Relaxed structures: Im-3m Na(100) on Fm-3m LaN(100)

4 cells of Na(100) on 5 of LaN(100), with [010] along [01-3]; the film is strained by +0.0% and +0.0% in the plane and +0.6% along its normal. The learned potential PET-MAD placed the film on the substrate, for up to three pairs of terminations. DFT then relaxed up to 6 Å on each side of the interface, with the rest of the substrate held and the rest of the film rigid, and the same atoms of each slab alone.

The interface (La45N45Na24), relaxed in r2SCAN+rVV10:
114
Lattice="3.7406 7.4812 0 -7.4812 3.7406 0 0 0 48" pbc="T T F"
La -7.479 3.743 7.083
La -3.738 3.743 7.083
La 0.002 3.743 7.083
La -3.738 7.483 7.083
La 0.002 7.484 7.083
N -1.877 1.858 7.177
N -5.617 5.598 7.177
N -1.877 5.598 7.177
N 1.864 5.598 7.177
N -1.877 9.339 7.177
N -0.004 0.003 9.529
N -3.744 3.743 9.529
N -0.004 3.743 9.529
N -3.744 7.484 9.529
N -0.004 7.484 9.529
La -1.868 1.871 9.61
La -5.608 5.611 9.61
La -1.868 5.611 9.61
La 1.873 5.611 9.61
La -1.868 9.352 9.61
La 0 0 12.204
N -1.87 1.87 12.204
La -3.741 3.741 12.204
La 0 3.741 12.204
N -5.611 5.611 12.204
N -1.87 5.611 12.204
N 1.87 5.611 12.204
La -3.741 7.481 12.204
La 0 7.481 12.204
N -1.87 9.351 12.204
N 0 0 14.849
La -1.87 1.87 14.849
N -3.741 3.741 14.849
N 0 3.741 14.849
La -5.611 5.611 14.849
La -1.87 5.611 14.849
La 1.87 5.611 14.849
N -3.741 7.481 14.849
N 0 7.481 14.849
La -1.87 9.351 14.849
La 0 0 17.494
N -1.87 1.87 17.494
La -3.741 3.741 17.494
La 0 3.741 17.494
N -5.611 5.611 17.494
N -1.87 5.611 17.494
N 1.87 5.611 17.494
La -3.741 7.481 17.494
La 0 7.481 17.494
N -1.87 9.351 17.494
N 0 0 20.139
La -1.87 1.87 20.139
N -3.741 3.741 20.139
N 0 3.741 20.139
La -5.611 5.611 20.139
La -1.87 5.611 20.139
La 1.87 5.611 20.139
N -3.741 7.481 20.139
N 0 7.481 20.139
La -1.87 9.351 20.139
La 0 0 22.784
N -1.87 1.87 22.784
La -3.741 3.741 22.784
La 0 3.741 22.784
N -5.611 5.611 22.784
N -1.87 5.611 22.784
N 1.87 5.611 22.784
La -3.741 7.481 22.784
La 0 7.481 22.784
N -1.87 9.351 22.784
La -1.872 1.866 25.424
La -5.609 5.605 25.462
La -1.868 5.609 25.462
La 1.868 5.604 25.462
La -1.874 9.35 25.462
N -7.461 3.736 25.568
N -3.759 3.741 25.572
N 0.003 3.757 25.569
N -3.741 7.48 25.583
N -0.002 7.46 25.57
N -1.862 1.884 27.806
N -1.895 5.58 27.931
N -5.648 5.662 27.93
N 1.922 5.674 27.931
N -1.813 9.325 27.931
La -0.016 0.027 28.01
La -3.726 3.697 28.012
La -0.041 3.714 28.012
La -3.746 7.473 28.008
La 0.031 7.485 28.01
Na -2.014 5.461 30.534
Na -5.766 5.761 30.542
Na 2.033 5.765 30.541
Na -1.722 9.196 30.531
Na -1.861 1.848 32.041
Na -3.721 7.434 32.989
Na -5.564 3.714 33.106
Na 0.024 5.465 33.102
Na 2.796 6.614 35.038
Na -0.773 8.371 35.021
Na 0.851 2.696 35.097
Na -2.746 4.496 35.08
Na -1.841 1.8 37.37
Na -5.581 3.67 37.37
Na 0.03 5.54 37.37
Na -3.711 7.411 37.37
Na 0.957 2.725 39.459
Na -2.784 4.595 39.459
Na 2.827 6.465 39.459
Na -0.914 8.335 39.459
Na -1.847 1.793 41.576
Na -5.587 3.663 41.576
Na 0.024 5.534 41.576
Na -3.717 7.404 41.576

The strained slab of Im-3m Na(100) alone (Na24), relaxed in r2SCAN+rVV10:
24
Lattice="3.7406 7.4812 0 -7.4812 3.7406 0 0 0 24" pbc="T T F"
Na 0.963 2.727 6.552
Na -2.779 4.6 6.559
Na 2.83 6.469 6.556
Na -0.908 8.345 6.565
Na -1.839 1.793 8.698
Na -5.59 3.668 8.7
Na 0.026 5.529 8.696
Na -3.719 7.404 8.697
Na 0.959 2.728 10.872
Na -2.783 4.596 10.867
Na 2.827 6.465 10.869
Na -0.911 8.336 10.863
Na -1.847 1.79 13.063
Na -5.588 3.66 13.063
Na 0.023 5.53 13.063
Na -3.718 7.401 13.063
Na 0.95 2.715 15.151
Na -2.791 4.585 15.151
Na 2.82 6.455 15.151
Na -0.92 8.326 15.151
Na -1.853 1.783 17.269
Na -5.594 3.653 17.269
Na 0.017 5.524 17.269
Na -3.724 7.394 17.269
